Relaxed structures: Fm-3m LuS(100) on F-43m GaP(100)

2 cells of LuS(100) on 2 of GaP(100), with [010] along [001]; the film is strained by +1.8% and +1.8% in the plane and −0.2% along its normal. The learned potential PET-MAD placed the film on the substrate, for up to three pairs of terminations. DFT then relaxed up to 6 Å on each side of the interface, with the rest of the substrate held and the rest of the film rigid, and the same atoms of each slab alone.

The interface (14 Ga, 10 Lu, 14 P and 10 S atoms), relaxed in r2SCAN+rVV10:
48
Lattice="3.8427 3.8427 0 -3.8427 3.8427 0 0 0 44.8" pbc="T T F"
Ga 1.922 1.923 7.268
P -1.916 3.591 7.399
P 1.925 4.096 7.399
Ga -3.838 3.842 8.845
Ga 0.003 3.841 8.846
P 0.007 1.92 10.231
P -0.002 5.763 10.229
Ga -1.92 1.922 11.578
Ga -1.917 5.763 11.585
P -1.921 3.843 12.938
P 1.921 3.843 12.938
Ga 0 0 14.297
Ga 0 3.843 14.297
P 0 1.921 15.656
P 0 5.764 15.656
Ga -1.921 1.921 17.014
Ga 1.921 1.921 17.014
P -1.921 3.843 18.373
P 1.921 3.843 18.373
Ga 0 3.841 19.72
Ga 0 7.684 19.742
P 0 1.936 21.09
P 0 5.746 21.09
Ga -1.921 5.761 22.46
Ga 1.921 5.761 22.46
P -2.177 3.84 23.851
P 2.176 3.84 23.851
Ga 0 3.846 24.493
Lu -1.857 3.854 26.654
Lu 1.857 3.854 26.654
S 0 1.837 26.757
S 0 5.872 26.761
Lu 0.001 1.947 29.384
S -1.922 3.859 29.376
S 1.923 3.859 29.376
Lu 0 5.771 29.385
S 0 1.942 32.049
Lu -1.921 3.863 32.049
Lu 1.922 3.863 32.049
S 0.001 5.784 32.049
Lu 0.001 1.942 34.737
S -1.921 3.864 34.679
S 1.922 3.864 34.679
Lu 0.001 5.785 34.737
Lu -1.918 3.86 37.235
Lu 1.924 3.86 37.235
S 0.003 1.94 37.531
S 0.003 5.783 37.531

The strained slab of Fm-3m LuS(100) alone (10 Lu and 10 S atoms), relaxed in r2SCAN+rVV10:
20
Lattice="3.8427 3.8427 0 -3.8427 3.8427 0 0 0 24" pbc="T T F"
S 0.002 1.933 6.512
S 0.002 5.776 6.512
Lu -1.92 3.855 6.878
Lu 1.923 3.855 6.878
Lu 0.001 1.936 9.281
Lu 0.001 5.779 9.281
S -1.92 3.857 9.41
S 1.923 3.857 9.41
S 0.001 1.937 12.001
Lu -1.92 3.858 12.001
Lu 1.923 3.858 12.001
S 0.001 5.779 12.001
S -1.92 3.859 14.631
S 1.923 3.859 14.631
Lu 0.002 1.937 14.69
Lu 0.002 5.779 14.69
Lu -1.917 3.855 17.188
Lu 1.925 3.855 17.188
S 0.004 1.935 17.484
S 0.004 5.778 17.484

The interface (14 Ga, 10 Lu, 14 P and 10 S atoms), relaxed in r2SCAN+rVV10:
48
Lattice="3.8427 3.8427 0 -3.8427 3.8427 0 0 0 46.08" pbc="T T F"
P -1.919 3.831 6.858
Ga -3.376 3.841 8.551
Ga -0.467 3.842 8.556
P 0.002 1.92 9.833
P 0 5.765 9.833
Ga 1.923 1.947 11.213
Ga 1.922 5.737 11.212
P -1.922 3.842 12.556
P 1.921 3.842 12.582
Ga 0 0 13.922
Ga 0 3.843 13.922
P 0 1.921 15.28
P 0 5.764 15.28
Ga -1.921 1.921 16.639
Ga 1.921 1.921 16.639
P -1.921 3.843 17.998
P 1.921 3.843 17.998
Ga 0 0 19.356
Ga 0 3.843 19.356
P -0.016 1.912 20.708
P 0.01 5.769 20.712
Ga -1.929 5.743 22.041
Ga 1.921 5.756 22.103
P 1.816 3.785 23.426
P -1.816 3.857 23.465
Ga -0.016 0.295 24.48
Ga 0.027 4.123 25.066
P -0.29 1.879 26.08
Lu 1.198 5.413 27.519
Lu 0.929 1.608 28.434
S 2.911 3.417 28.443
S -0.957 3.638 28.525
S 0.917 1.607 31.121
Lu -0.996 3.542 31.144
Lu 2.861 3.506 31.122
S 0.948 5.442 31.079
Lu 0.941 1.608 33.795
S -0.98 3.529 33.795
S 2.862 3.529 33.795
Lu 0.941 5.45 33.795
S 0.941 1.609 36.425
S 0.941 5.452 36.425
Lu -0.98 3.529 36.483
Lu 2.863 3.529 36.483
Lu 0.944 1.605 38.981
Lu 0.944 5.447 38.981
S -0.977 3.528 39.278
S 2.865 3.528 39.278
